Relaxed surfaces of GaMg8Zn3Se12 (Cm)

Miller indices refer to the conventional cell with roughly a = 24.8 Å, b = 8.3 Å, c = 14.3 Å, beta = 125.4°. A slab's termination, or an adsorbate's site, needn't be the most stable one. Unless it was free, the lattice is the bulk crystal's, which may come from another functional.

A (40-1) slab (4 Ga, 32 Mg, 48 Se and 12 Zn atoms), relaxed in r2SCAN with the first 35 atoms held:
96
Lattice="8.3149 0 0 4.1575 23.7515 0 0 0 26.4212" pbc="T T F"
Zn 8.315 15.098 11.09
Se 4.157 1.845 11.225
Se 8.315 1.794 11.315
Mg 2.077 0.306 11.56
Mg 6.238 0.306 11.56
Se 2.053 10.806 11.817
Se 6.262 10.806 11.817
Zn 8.315 9.443 12.034
Mg 4.157 9.367 12.112
Se 4.157 19.857 12.359
Se 8.315 19.857 12.367
Mg 6.226 18.36 12.577
Mg 10.404 18.36 12.577
Se 2.024 5.013 12.791
Se 6.291 5.013 12.791
Zn 8.315 3.573 13.044
Mg 4.157 3.662 13.102
Se 8.315 14.005 13.319
Se 4.157 14.196 13.347
Mg 6.18 12.629 13.637
Mg 10.45 12.629 13.637
Se 6.252 22.964 13.879
Se 10.378 22.964 13.879
Zn 4.157 21.62 14.102
Zn 8.315 21.6 14.113
Se 8.315 8.39 14.25
Se 4.157 8.282 14.441
Mg 2.019 6.818 14.675
Mg 6.296 6.818 14.675
Se 6.146 17.215 14.931
Se 10.484 17.215 14.931
Ga 4.157 15.758 15.122
Mg 8.315 15.769 15.134
Se 8.315 2.492 15.281
Se 4.157 2.59 15.431
Se 8.315 1.104 7.058
Se 4.157 1.332 7.204
Se 2.079 10.19 7.722
Se 6.236 10.19 7.722
Mg 2.088 0.097 7.86
Mg 6.227 0.097 7.86
Se 4.157 19.057 8.041
Se 8.315 19.112 8.235
Zn 4.157 9.27 8.504
Zn 8.315 9.263 8.494
Se 2.162 4.304 8.643
Se 6.153 4.304 8.643
Mg 6.215 17.918 8.786
Mg 10.415 17.918 8.786
Mg 8.315 2.898 8.905
Ga 4.157 3.018 8.968
Se 4.157 13.507 9.2
Se 8.315 13.626 9.213
Mg 6.324 12.066 9.493
Mg 10.306 12.066 9.493
Se 6.305 22.2 9.778
Se 10.325 22.2 9.778
Mg 4.157 20.793 9.922
Zn 8.315 20.772 10.028
Se 4.157 7.601 10.267
Se 8.315 7.647 10.299
Mg 2.081 6.113 10.428
Mg 6.234 6.113 10.428
Se 6.181 16.447 10.874
Se 10.449 16.447 10.874
Ga 4.157 14.986 10.992
Mg 2.085 1.076 15.74
Mg 6.23 1.076 15.74
Ga 8.315 5.024 15.658
Se 2.191 11.64 15.96
Se 6.124 11.64 15.96
Mg 8.315 10.221 16.137
Zn 4.157 10.107 16.198
Se 4.157 20.518 16.319
Se 8.315 20.509 16.34
Zn 4.157 4.599 16.729
Mg 6.211 19.068 16.776
Mg 10.419 19.068 16.776
Se 2.121 5.683 17.172
Se 6.194 5.683 17.172
Mg 2.473 13.804 17.33
Mg 5.842 13.804 17.33
Se 8.315 14.719 17.486
Zn 8.315 22.592 17.584
Mg 4.157 22.591 17.742
Se 2.166 0.046 18.073
Se 6.149 0.046 18.073
Mg 2.14 7.987 18.217
Mg 6.175 7.987 18.217
Se 8.315 9.2 18.47
Se 4.157 9.381 18.526
Zn 8.315 16.858 18.628
Mg 4.157 16.51 18.918
Se 6.25 17.951 19.044
Se 10.379 17.951 19.044
Se 4.157 14.015 19.174

A (40-1) slab (4 Ga, 32 Mg, 48 Se and 12 Zn atoms), relaxed in r2SCAN with the first 35 atoms held:
96
Lattice="8.3149 0 0 4.1575 23.7515 0 0 0 26.4233" pbc="T T F"
Mg 2.074 4.022 11.059
Mg 6.241 4.022 11.059
Se 6.131 14.336 11.403
Se 10.499 14.336 11.403
Zn 4.157 12.934 11.618
Se 4.157 23.433 11.753
Se 8.315 23.383 11.843
Mg 6.238 21.894 12.088
Mg 10.392 21.894 12.088
Se 2.105 8.643 12.345
Se 6.21 8.643 12.345
Mg 8.315 7.204 12.64
Zn 4.157 7.28 12.562
Se 4.157 17.694 12.895
Se 8.315 17.694 12.887
Mg 6.246 16.196 13.104
Mg 10.383 16.196 13.104
Se 2.134 2.85 13.319
Se 6.181 2.85 13.319
Zn 4.157 1.41 13.572
Mg 8.315 1.499 13.63
Se 4.157 11.842 13.847
Se 8.315 12.033 13.875
Mg 2.022 10.466 14.165
Mg 6.293 10.466 14.165
Se 6.221 20.801 14.407
Se 10.409 20.801 14.407
Zn 4.157 19.437 14.641
Zn 8.315 19.457 14.63
Se 4.157 6.227 14.778
Se 8.315 6.119 14.969
Mg 2.138 4.655 15.203
Mg 6.177 4.655 15.203
Se 6.326 15.052 15.459
Se 10.304 15.052 15.459
Se 6.247 13.7 7.032
Se 10.383 13.7 7.032
Se 8.315 22.725 7.616
Mg 4.157 12.646 7.83
Se 4.157 22.955 7.77
Zn 8.315 12.92 7.882
Se 2.097 7.847 8.138
Se 6.218 7.847 8.138
Mg 6.23 21.673 8.399
Mg 10.4 21.673 8.399
Se 8.315 16.937 8.672
Se 4.157 17.023 8.68
Zn 4.157 6.952 8.947
Zn 8.315 7.005 8.938
Mg 6.218 15.539 8.851
Mg 10.411 15.539 8.851
Se 1.998 2.206 9.257
Se 6.317 2.206 9.257
Mg 4.157 0.778 9.424
Ga 8.315 0.905 9.495
Se 8.315 11.087 9.73
Mg 2.073 9.691 9.937
Mg 6.241 9.691 9.937
Se 4.157 11.169 9.9
Ga 8.315 13.663 10.292
Zn 4.157 18.582 10.418
Mg 8.315 18.647 10.404
Se 6.163 20.067 10.35
Se 10.466 20.067 10.35
Se 8.315 5.46 10.821
Se 4.157 5.49 10.873
Ga 8.315 13.54 15.696
Mg 4.157 13.583 15.692
Se 4.157 0.321 15.847
Se 8.315 0.442 15.971
Ga 4.157 2.857 16.179
Mg 6.221 22.694 16.218
Mg 10.409 22.694 16.218
Se 2.001 9.316 16.472
Se 6.314 9.316 16.472
Mg 4.157 7.931 16.698
Mg 6.226 17.18 16.695
Mg 10.404 17.18 16.695
Zn 8.315 7.863 16.754
Se 8.315 18.48 17.028
Se 4.157 18.521 17.072
Zn 8.315 2.452 17.269
Se 2.042 3.518 17.717
Se 6.273 3.518 17.717
Mg 2.082 11.426 17.795
Mg 6.233 11.426 17.795
Se 8.315 12.858 18.035
Se 4.157 12.758 18.123
Zn 4.157 20.684 18.231
Mg 8.315 20.663 18.305
Se 6.163 21.832 18.656
Se 10.467 21.832 18.656
Mg 2.019 5.8 18.788
Mg 6.296 5.8 18.788
Se 4.157 7.008 19.086
Se 8.315 7.194 19.113

A (311) slab (6 Ga, 48 Mg, 72 Se and 18 Zn atoms), relaxed in r2SCAN with the first 48 atoms held:
144
Lattice="16.582 0 0 0.0112 17.6626 0 0 0 24.9447" pbc="T T F"
Zn 1.981 2.933 11.34
Se 4.037 4.406 11.322
Se 12.276 4.375 11.313
Mg 6.13 2.907 11.372
Ga 10.396 2.948 11.445
Mg 14.407 2.936 11.44
Se 8.331 4.308 11.43
Se 16.549 4.368 11.399
Zn 2.025 8.818 11.386
Mg 6.177 8.818 11.413
Mg 14.459 8.822 11.416
Se 4.05 10.248 11.396
Se 12.339 10.253 11.388
Mg 6.219 14.627 11.422
Zn 10.373 14.734 11.399
Se 0.053 16.109 11.417
Se 8.327 16.164 11.373
Se 12.405 16.156 11.428
Zn 10.325 8.776 11.454
Se 8.32 10.149 11.45
Se 0.008 10.289 11.472
Zn 2.082 14.681 11.474
Mg 14.519 14.7 11.451
Se 4.09 16.123 11.45
Ga 8.226 12.687 12.139
Se 1.981 1.517 13.344
Se 10.303 1.487 13.418
Se 1.992 7.371 13.399
Se 10.387 13.306 13.432
Se 6.176 1.516 13.505
Mg 12.379 5.793 13.46
Mg 16.508 5.826 13.511
Mg 4.04 5.851 13.453
Mg 8.299 5.875 13.522
Se 14.438 7.342 13.501
Se 10.351 7.355 13.489
Mg 4.102 11.74 13.479
Mg 12.394 11.732 13.473
Zn 16.534 11.749 13.482
Se 1.962 13.179 13.477
Se 14.52 13.204 13.534
Mg 8.197 17.619 13.457
Mg 12.436 17.634 13.526
Mg 16.539 17.651 13.463
Se 14.459 1.497 13.574
Se 6.157 7.372 13.597
Se 6.13 13.235 13.632
Mg 4.075 17.648 13.558
Se 12.563 4.158 6.769
Se 16.522 4.497 7.125
Se 4.244 10.254 7.115
Se 12.525 10.413 7.118
Se 16.574 10.353 7.134
Se 4.159 16.274 7.1
Se 8.224 16.282 7.091
Se 8.246 4.518 7.167
Se 4.211 4.612 7.196
Se 8.272 10.249 7.184
Se 12.54 16.203 7.179
Se 16.457 16.169 7.169
Ga 12.361 6.72 7.333
Zn 14.546 3.346 7.726
Mg 2.092 3.387 7.718
Mg 10.441 9.028 7.699
Mg 2.104 9.085 7.659
Mg 2.117 14.985 7.713
Mg 10.29 15.005 7.66
Zn 6.186 15.146 7.693
Mg 10.413 3.425 7.75
Zn 6.212 3.462 7.784
Zn 6.256 9.16 7.805
Zn 14.535 9.285 7.791
Ga 14.495 15.091 7.838
Se 6.169 1.511 9.233
Se 14.373 7.368 9.227
Mg 4.158 11.691 9.218
Se 6.172 13.273 9.18
Se 2.063 1.461 9.338
Se 14.509 1.495 9.307
Zn 4.102 5.863 9.294
Mg 8.328 5.943 9.294
Mg 16.471 5.901 9.268
Mg 0.069 11.665 9.292
Mg 8.253 11.69 9.318
Mg 12.362 11.686 9.262
Se 14.51 13.243 9.296
Mg 4.142 17.591 9.308
Mg 8.223 17.636 9.266
Mg 12.447 0.019 9.367
Mg 16.57 -0.002 9.363
Se 10.331 1.505 9.44
Se 2.07 7.295 9.427
Se 6.129 7.288 9.368
Se 10.364 13.246 9.392
Se 10.466 7.261 9.5
Se 2.08 13.215 9.451
Se 8.123 10.184 15.388
Se 16.455 10.233 15.432
Se 4.127 4.312 15.484
Se 8.169 4.32 15.546
Se 12.409 10.198 15.533
Se 8.126 16.126 15.523
Se 16.469 16.118 15.524
Mg 2.043 2.785 15.646
Se 12.449 4.343 15.571
Se 16.481 4.301 15.574
Mg 1.977 8.751 15.599
Ga 6.218 8.805 15.627
Zn 14.436 8.76 15.572
Se 4.17 10.171 15.574
Mg 2.062 14.709 15.645
Mg 10.258 14.708 15.641
Zn 14.476 14.673 15.628
Se 12.432 16.127 15.579
Se 4.094 16.225 15.638
Zn 6.114 2.794 15.669
Mg 10.317 2.919 15.67
Zn 14.456 2.871 15.687
Mg 10.252 8.775 15.678
Zn 6.005 14.728 15.654
Mg 8.12 12.112 17.016
Zn 12.396 0.364 17.077
Mg 16.469 12.114 17.129
Mg 8.115 0.348 17.224
Mg 4.05 6.151 17.177
Mg 8.245 6.172 17.234
Mg 16.48 6.193 17.237
Mg 12.411 6.259 17.22
Mg 12.382 12.118 17.179
Mg 4.153 12.156 17.228
Mg 16.486 0.327 17.256
Se 10.358 1.405 17.688
Se 2.018 1.462 17.747
Se 14.337 1.562 17.719
Se 6.085 1.655 17.732
Se 6.134 7.517 17.657
Se 14.466 7.581 17.701
Se 1.998 13.24 17.733
Se 10.237 13.228 17.693
Se 14.435 13.42 17.704
Se 2.002 7.413 17.756
Se 10.296 7.406 17.834
Se 6.174 13.46 17.751
Ga 4.112 17.447 18.251

A (010) slab (6 Ga, 48 Mg, 72 Se and 18 Zn atoms), relaxed in r2SCAN with the first 48 atoms held:
144
Lattice="14.3465 0 0 0.1367 20.3928 0 0 0 24.8187" pbc="T T F"
Se 6.065 10.933 11.317
Se 1.343 14.401 11.342
Se 10.919 17.774 11.333
Mg 3.582 -0.001 11.442
Mg 10.759 -0.001 11.412
Se 6.042 0.799 11.438
Mg 13.177 3.345 11.363
Mg 6.05 3.363 11.42
Se 1.27 4.272 11.368
Mg 1.182 6.816 11.427
Se 10.803 7.638 11.397
Mg 3.654 10.195 11.433
Mg 10.823 10.195 11.403
Se 13.283 10.996 11.407
Mg 13.291 13.559 11.425
Mg 1.27 16.974 11.366
Mg 8.424 17.012 11.418
Se 3.698 17.834 11.448
Se 13.17 0.737 11.528
Se 8.448 4.204 11.503
Mg 8.375 6.777 11.479
Se 3.677 7.577 11.512
Mg 6.073 13.541 11.482
Se 8.511 14.468 11.477
Zn 7.173 0.002 13.501
Se 2.325 0.848 13.501
Se 9.496 0.831 13.501
Zn 9.635 3.333 13.501
Mg 2.357 3.411 13.501
Se 11.956 4.185 13.501
Se 4.804 4.326 13.501
Ga 4.912 6.78 13.501
Mg 11.976 6.754 13.501
Se 7.084 7.712 13.501
Se 14.363 7.738 13.501
Zn 14.401 10.217 13.501
Se 2.395 11.034 13.501
Se 9.72 11.137 13.501
Ga 7.222 11.835 13.501
Mg 2.484 13.62 13.501
Zn 9.703 13.622 13.501
Se 12.052 14.419 13.501
Se 4.835 14.6 13.501
Mg 12.138 16.97 13.501
Zn 4.835 17.053 13.501
Se 0.164 17.852 13.501
Se 7.213 17.918 13.501
Zn 14.48 20.333 13.501
Se 13.214 0.893 6.886
Se 1.414 4.223 7.108
Se 8.454 4.185 7.107
Se 11.002 7.553 7.137
Se 6.23 10.921 7.107
Se 8.53 14.409 7.12
Se 3.736 17.754 7.127
Se 6.185 0.706 7.175
Se 3.721 7.624 7.181
Se 13.359 10.96 7.222
Se 1.516 14.318 7.15
Se 11.093 17.696 7.295
Mg 13.452 3.335 7.611
Mg 4.054 20.163 7.644
Mg 6.267 3.154 7.658
Mg 1.507 6.629 7.682
Mg 8.767 6.582 7.664
Mg 3.984 10.026 7.708
Mg 11.131 9.958 7.707
Mg 6.345 13.338 7.675
Mg 13.656 13.365 7.705
Mg 1.529 16.757 7.687
Mg 8.768 16.794 7.719
Mg 11.316 20.217 7.693
Zn 2.337 3.436 9.229
Zn 7.177 10.189 9.236
Zn 7.143 0.057 9.311
Se 9.524 0.826 9.333
Se 2.459 0.918 9.334
Ga 14.292 1.489 9.28
Mg 9.566 3.425 9.269
Se 11.924 4.423 9.35
Mg 4.866 6.766 9.271
Zn 11.931 6.881 9.29
Se 7.254 7.7 9.345
Zn 14.396 10.213 9.299
Se 9.548 11.047 9.339
Zn 2.481 13.573 9.266
Mg 9.594 13.614 9.285
Se 12.057 14.521 9.345
Mg 4.846 16.982 9.277
Ga 12.16 16.987 9.324
Se 7.253 17.942 9.35
Se 14.346 17.927 9.338
Se 4.745 4.206 9.372
Se 14.306 7.734 9.364
Se 2.385 11.081 9.367
Se 4.821 14.401 9.379
Se 5.968 0.809 15.492
Se 8.422 4.224 15.482
Se 3.664 7.589 15.463
Se 13.223 11.022 15.523
Se 8.452 14.503 15.486
Se 3.677 17.876 15.531
Se 13.252 0.774 15.55
Mg 13.186 3.326 15.641
Se 1.253 4.248 15.643
Mg 1.181 6.799 15.616
Mg 8.336 6.796 15.601
Se 10.783 7.624 15.59
Mg 3.622 10.194 15.632
Mg 6.014 13.574 15.611
Mg 13.271 13.573 15.632
Se 1.311 14.443 15.633
Se 10.885 17.816 15.603
Mg 3.461 0.053 15.686
Mg 10.815 0.087 15.651
Mg 6.014 3.374 15.669
Mg 10.781 10.182 15.672
Mg 1.269 17.037 15.685
Mg 8.379 17.055 15.656
Se 6.03 10.979 15.758
Zn 12.343 6.573 17.117
Zn 0.365 9.958 17.086
Ga 12.401 16.735 17.12
Zn 7.62 20.191 17.085
Zn 2.774 3.117 17.192
Zn 7.579 9.899 17.208
Zn 2.803 13.284 17.155
Mg 9.819 13.375 17.231
Mg 9.892 3.221 17.264
Mg 5.142 6.572 17.285
Mg 5.132 16.787 17.265
Se 14.392 7.683 17.73
Se 2.412 10.99 17.749
Se 9.55 0.775 17.759
Se 2.402 0.888 17.805
Se 4.845 4.151 17.79
Se 12.105 4.299 17.77
Se 7.346 7.611 17.817
Se 9.639 10.962 17.816
Se 4.847 14.34 17.778
Se 12.062 14.495 17.761
Se 14.316 17.782 17.774
Se 7.325 17.915 17.788
Ga 14.102 0.398 18.166

A (31-3) slab (6 Ga, 48 Mg, 72 Se and 18 Zn atoms), relaxed in r2SCAN with the first 48 atoms held:
144
Lattice="17.607 0 0 5.8525 16.6648 0 0 0 24.8319" pbc="T T F"
Mg 6.895 0.689 11.307
Se 0.646 1.347 11.329
Se 14.086 2.886 11.33
Se 10.3 4.163 11.349
Zn 12.665 4.885 11.316
Se 16.077 8.391 11.338
Mg 18.551 9.016 11.32
Se 18.076 13.844 11.305
Se 4.428 0.014 11.407
Zn 2.978 2.028 11.367
Mg 16.629 3.394 11.402
Se 6.345 5.647 11.439
Mg 8.822 6.251 11.355
Se 2.495 6.998 11.381
Zn 4.9 7.668 11.41
Se 12.272 9.683 11.428
Zn 14.657 10.423 11.357
Se 8.269 11.165 11.363
Mg 10.803 11.785 11.411
Se 4.522 12.492 11.359
Ga 6.891 13.197 11.442
Mg 20.547 14.58 11.364
Se 14.284 15.289 11.374
Zn 16.683 15.925 11.411
Se 7.228 14.593 13.32
Se 11.274 0.634 13.418
Ga 16.65 1.331 13.415
Mg 13.768 1.376 13.416
Se 7.318 2.06 13.447
Mg 9.794 2.735 13.42
Se 3.392 3.449 13.38
Mg 5.85 4.154 13.447
Mg 19.528 5.548 13.392
Se 13.124 6.287 13.372
Mg 15.613 6.944 13.388
Zn 11.729 8.334 13.442
Se 5.386 9.006 13.442
Se 15.129 11.774 13.381
Mg 17.588 12.492 13.446
Mg 13.667 13.908 13.443
Mg 9.722 15.22 13.436
Se 17.079 4.866 13.509
Se 9.349 7.622 13.485
Mg 7.855 9.705 13.486
Se 19.057 10.325 13.521
Mg 3.943 11.11 13.501
Se 11.225 13.132 13.526
Se 21.011 15.83 13.506
Se 19.916 7.065 6.941
Se 6.499 5.589 6.993
Se 8.371 11.046 7.049
Se 0.478 1.309 7.072
Se 14.348 2.72 7.088
Se 10.265 4.123 7.089
Se 16.166 8.268 7.073
Se 12.171 9.71 7.105
Se 21.888 12.491 7.05
Se 14.075 15.257 7.121
Se 10.409 16.509 7.141
Se 18.073 13.718 7.159
Mg 12.68 4.517 7.635
Mg 4.729 7.406 7.553
Mg 6.696 12.81 7.599
Mg 2.867 1.728 7.685
Zn 8.724 5.852 7.671
Zn 18.416 8.718 7.683
Mg 14.584 10.09 7.653
Zn 10.624 11.385 7.718
Zn 20.35 14.173 7.742
Mg 16.544 15.609 7.735
Ga 6.772 0.309 7.83
Zn 16.613 3.091 7.775
Mg 2.192 5.65 9.127
Mg 0.018 0.031 9.237
Mg 13.735 1.446 9.211
Se 7.242 2.125 9.18
Mg 9.774 2.785 9.196
Ga 5.095 5.42 9.213
Mg 15.735 6.909 9.199
Mg 11.764 8.353 9.242
Mg 7.829 9.713 9.162
Mg 21.5 11.133 9.175
Se 21.009 15.942 9.243
Se 17.262 4.835 9.305
Se 13.244 6.267 9.347
Se 9.308 7.622 9.253
Se 19.012 10.482 9.271
Zn 17.615 12.529 9.251
Se 11.257 13.132 9.282
Mg 13.714 13.858 9.311
Mg 9.816 15.243 9.345
Se 11.27 0.686 9.404
Se 3.519 3.374 9.401
Se 5.375 9.081 9.382
Se 15.233 11.817 9.367
Se 7.325 14.503 9.387
Se 12.223 9.762 15.402
Se 4.441 0.002 15.482
Zn 6.825 0.721 15.527
Se 14.237 2.839 15.549
Se 10.23 4.239 15.473
Se 6.431 5.582 15.516
Se 20.003 7.035 15.477
Se 16.225 8.379 15.471
Se 8.381 11.129 15.525
Se 21.918 12.557 15.546
Mg 6.812 13.187 15.492
Se 14.096 15.352 15.523
Se 18.07 1.547 15.581
Mg 2.968 2.111 15.564
Mg 12.718 4.914 15.57
Zn 8.838 6.287 15.578
Mg 4.922 7.671 15.636
Ga 18.576 9.065 15.592
Mg 14.723 10.528 15.609
Zn 10.787 11.786 15.602
Se 18.054 13.803 15.554
Zn 20.361 14.578 15.572
Mg 16.629 15.918 15.598
Zn 16.627 3.581 15.676
Zn 5.778 3.805 17.009
Mg 23.215 16.267 17.017
Mg 9.582 2.457 17.141
Mg 11.587 8.032 17.123
Mg 9.657 14.873 17.148
Mg 13.544 1.031 17.186
Mg 19.445 5.244 17.204
Mg 15.586 6.643 17.235
Mg 7.72 9.372 17.22
Mg 21.322 10.761 17.214
Mg 13.537 13.524 17.213
Se 7.167 1.978 17.592
Se 18.899 10.216 17.593
Se 7.254 14.503 17.612
Se 11.152 0.631 17.716
Se 3.524 3.476 17.658
Se 13.195 6.234 17.697
Se 9.231 7.446 17.677
Se 15.173 11.761 17.722
Se 11.15 12.953 17.694
Se 20.874 15.753 17.651
Se 17.083 4.745 17.773
Se 5.333 8.959 17.777
Ga 17.636 12.715 18.117

A (30-1) slab (6 Ga, 48 Mg, 72 Se and 18 Zn atoms), relaxed in r2SCAN with the first 48 atoms held:
144
Lattice="8.3149 0 0 0 35.0904 0 0 0 24.9478" pbc="T T F"
Se 4.157 21.848 11.329
Se 4.157 27.835 11.349
Se 4.157 10.215 11.392
Se 0 16.121 11.436
Se 4.157 16.094 11.396
Se 4.157 33.527 11.418
Mg 2.069 2.854 11.452
Mg 6.246 2.854 11.452
Se 0 4.366 11.501
Se 4.157 4.365 11.509
Mg 2.077 8.641 11.451
Mg 6.238 8.641 11.451
Se 0 10.149 11.471
Mg 2.084 14.609 11.47
Mg 6.231 14.609 11.47
Mg 2.059 20.402 11.454
Mg 6.255 20.402 11.454
Se 0 21.918 11.494
Mg 2.138 26.213 11.492
Mg 6.177 26.213 11.492
Se 0 27.696 11.518
Mg 2.022 32.116 11.49
Mg 6.293 32.116 11.49
Se 0 33.71 11.479
Ga 4.157 24.286 12.212
Zn 0 5.796 13.526
Zn 4.157 5.774 13.533
Se 2.094 7.158 13.542
Se 6.221 7.158 13.542
Zn 0 11.598 13.485
Se 2.024 13.06 13.489
Se 6.291 13.06 13.489
Zn 0 17.553 13.521
Se 2.053 18.933 13.547
Se 6.262 18.933 13.547
Mg 4.157 29.179 13.513
Se 1.998 30.561 13.541
Se 6.317 30.561 13.541
Ga 0 34.936 13.501
Mg 4.157 34.945 13.514
Se 1.989 1.313 13.569
Se 6.326 1.313 13.569
Mg 4.157 11.674 13.558
Mg 4.157 17.465 13.585
Zn 0 23.286 13.585
Se 1.974 24.704 13.619
Se 6.341 24.704 13.619
Zn 0 29.089 13.56
Se 0 33.402 6.793
Se 0 10.22 7.111
Se 0 21.924 7.134
Se 4.157 21.994 7.104
Se 4.157 4.453 7.229
Se 0 4.559 7.153
Se 0 16.19 7.239
Se 4.157 16.289 7.177
Se 0 27.827 7.184
Se 4.157 28.006 7.204
Se 4.157 33.886 7.222
Se 4.157 10.381 7.28
Ga 0 0.771 7.379
Mg 2.03 3.172 7.701
Mg 6.285 3.172 7.701
Mg 2.074 8.982 7.695
Mg 6.241 8.982 7.695
Mg 2.118 15.022 7.736
Mg 6.197 15.022 7.736
Mg 2.094 20.731 7.686
Mg 6.221 20.731 7.686
Mg 2.122 26.663 7.718
Mg 6.193 26.663 7.718
Mg 2.121 32.579 7.762
Mg 6.194 32.579 7.762
Zn 4.157 23.23 9.201
Zn 4.157 0.054 9.32
Zn 4.157 5.614 9.329
Mg 0 5.772 9.327
Mg 0 11.522 9.3
Zn 0 17.465 9.339
Zn 4.157 17.495 9.325
Mg 0 23.313 9.274
Se 2.144 24.725 9.335
Se 6.171 24.725 9.335
Mg 0 29.166 9.338
Zn 4.157 29.248 9.297
Se 2.041 1.298 9.415
Se 6.274 1.298 9.415
Se 2.174 7.159 9.392
Se 6.141 7.159 9.392
Ga 4.157 11.615 9.363
Se 2.129 13.037 9.356
Se 6.186 13.037 9.356
Se 2.072 18.847 9.384
Se 6.243 18.847 9.384
Se 2.104 30.656 9.398
Se 6.211 30.656 9.398
Se 4.157 21.867 15.444
Se 0 4.311 15.525
Se 4.157 4.33 15.533
Se 0 10.125 15.478
Se 0 16.077 15.472
Se 0 21.726 15.534
Se 4.157 10.172 15.602
Se 4.157 15.912 15.629
Se 4.157 27.724 15.649
Se 0 33.581 15.556
Mg 2.078 2.85 15.716
Mg 6.237 2.85 15.716
Mg 2.088 8.683 15.708
Mg 6.227 8.683 15.708
Mg 2.088 26.218 15.656
Mg 6.227 26.218 15.656
Se 0 27.721 15.657
Mg 2.086 32.013 15.657
Mg 6.229 32.013 15.657
Se 4.157 33.548 15.678
Mg 1.982 14.419 15.766
Mg 6.333 14.419 15.766
Mg 2.123 20.302 15.753
Mg 6.192 20.302 15.753
Ga 0 12.502 16.523
Ga 4.157 23.556 17.005
Zn 4.157 6.17 17.142
Zn 4.157 0.334 17.205
Zn 4.157 17.751 17.182
Mg 0 23.573 17.158
Zn 0 29.574 17.176
Zn 4.157 29.582 17.187
Mg 0 0.311 17.334
Mg 0 6.131 17.275
Zn 4.157 12 17.257
Mg 0 17.788 17.297
Se 2.162 7.242 17.822
Se 6.153 7.242 17.822
Se 2.225 24.698 17.793
Se 6.09 24.698 17.793
Se 2.071 30.629 17.811
Se 6.244 30.629 17.811
Se 2.16 1.45 17.852
Se 6.155 1.45 17.852
Se 2.117 12.97 17.905
Se 6.198 12.97 17.905
Se 2.177 18.908 17.87
Se 6.138 18.908 17.87
